Relaxed surfaces of PSi13C14 (R3)

Miller indices refer to the conventional cell with roughly a = 8.1 Å, c = 15.0 Å. A slab's termination, or an adsorbate's site, needn't be the most stable one. Unless it was free, the lattice is the bulk crystal's, which may come from another functional.

A (3-1-24) slab (70 C, 5 P and 65 Si atoms), relaxed in r2SCAN with the first 42 atoms held:
140
Lattice="6.8672 0 0 -2.7458 19.2273 0 0 0 24.5902" pbc="T T F"
C 1.395 0.641 11.239
C 4.124 2.068 11.213
C -0.001 3.433 11.206
C 2.747 4.803 11.203
C 5.495 6.18 11.19
C 1.38 7.552 11.216
C 4.115 8.911 11.208
C 0.011 10.304 11.207
C 2.789 11.697 11.17
C -1.418 13.024 11.171
C 1.359 14.427 11.207
C 4.117 15.792 11.207
C -0.023 17.209 11.242
C 2.745 18.542 11.203
Si 4.806 0.689 12.278
Si 0.681 2.063 12.303
Si 3.417 3.434 12.291
Si -0.682 4.817 12.286
Si 2.054 6.166 12.288
Si 4.826 7.55 12.292
Si 0.689 8.928 12.294
Si 3.442 10.291 12.293
Si -0.689 11.659 12.291
Si 2.066 13.065 12.294
Si 4.793 14.424 12.294
Si 0.689 15.792 12.311
Si 3.429 17.168 12.277
P -0.687 18.54 12.292
C -2.017 17.877 13.342
C 0.642 19.205 13.342
C 6.165 1.38 13.378
C 2.056 2.745 13.379
C 4.783 4.162 13.413
C 0.684 5.495 13.375
C 3.456 6.821 13.41
C -0.683 8.249 13.385
C 2.059 9.613 13.377
C 4.807 10.983 13.375
C 0.689 12.36 13.361
C 3.441 13.733 13.387
C -0.691 15.091 13.38
C 2.072 16.484 13.379
C 4.966 2.279 7.122
C 6.208 2.892 7.098
C 3.474 5.204 7.129
C 4.717 5.831 7.098
C 2.047 8.064 7.166
C 3.282 8.702 7.162
Si 6.072 4.671 7.825
Si 4.806 14.402 7.828
Si 0.687 15.806 7.833
Si 0.731 1.788 7.929
Si 3.625 3.438 7.898
P 2.21 6.339 7.918
Si 4.624 7.562 7.899
Si 0.632 9.189 7.947
Si -0.679 11.659 7.873
Si 2.1 12.94 7.89
Si 3.376 17.291 7.917
Si -0.732 18.643 7.883
Si 5.018 0.51 7.971
Si 3.194 10.505 7.969
C 0.73 5.531 8.778
C 2.115 2.746 8.884
C -0.756 8.252 8.89
C 3.471 0.017 8.99
C 4.744 11.019 9.048
C 0.663 12.372 9.036
C -0.686 15.114 9
C 2.043 16.472 9.033
C -2.04 17.846 9.034
C 3.466 13.667 9.078
C 6.276 1.279 9.173
C 4.863 4.099 9.157
C 3.378 6.889 9.167
C 1.969 9.717 9.168
Si 1.401 4.11 10.016
Si -0.011 6.889 10.02
Si 2.793 1.37 10.066
Si 5.532 2.69 10.142
Si 5.468 9.629 10.091
P 4.118 12.37 10.11
Si -0.009 13.756 10.067
Si 2.741 15.103 10.102
Si -1.385 16.466 10.078
Si 1.376 17.855 10.093
Si 4.126 5.474 10.158
Si 2.699 8.313 10.156
Si 1.326 11.073 10.155
Si -2.71 19.141 10.164
Si 1.311 4.1 14.431
Si 1.449 11.023 14.428
Si 4.212 12.369 14.449
Si 6.861 0.01 14.492
Si 2.7 1.375 14.531
Si 5.396 2.723 14.472
P 4.135 5.504 14.457
Si 0.026 6.887 14.481
Si 2.683 8.216 14.519
Si 5.442 9.596 14.46
Si 0.049 13.732 14.523
Si 2.767 15.116 14.492
Si -1.349 16.46 14.51
Si 1.366 17.846 14.5
C 2.755 4.838 15.379
C 0.03 10.315 15.401
C -0.149 3.434 15.473
C 5.528 6.223 15.508
C 2.893 11.693 15.472
C 2.745 18.558 15.532
C 1.341 0.705 15.614
C 4.053 2.102 15.638
C 4.001 8.87 15.571
C 1.405 14.413 15.605
C 4.142 15.761 15.557
C 0.003 17.167 15.584
C -1.28 12.946 15.67
C 1.341 7.542 15.751
Si 0.422 2.048 16.633
P -0.533 11.517 16.608
Si 2.307 13.076 16.618
Si 4.937 0.757 16.723
Si 3.299 3.543 16.672
Si 6.134 4.796 16.667
Si 2.116 6.036 16.705
Si 4.795 7.579 16.711
Si 0.643 9.078 16.698
Si 3.472 10.339 16.656
Si 3.439 17.165 16.711
Si 4.709 14.34 16.772
Si 0.83 15.865 16.758
Si -0.816 18.477 16.76
C 1.541 3.452 17.417
C 5.212 10.288 17.43
C 1.174 11.67 17.402
C 0.99 4.729 17.452
C 4.417 4.872 17.469
C 3.829 6.135 17.498
C -1.058 9.012 17.483
C 1.752 10.408 17.473
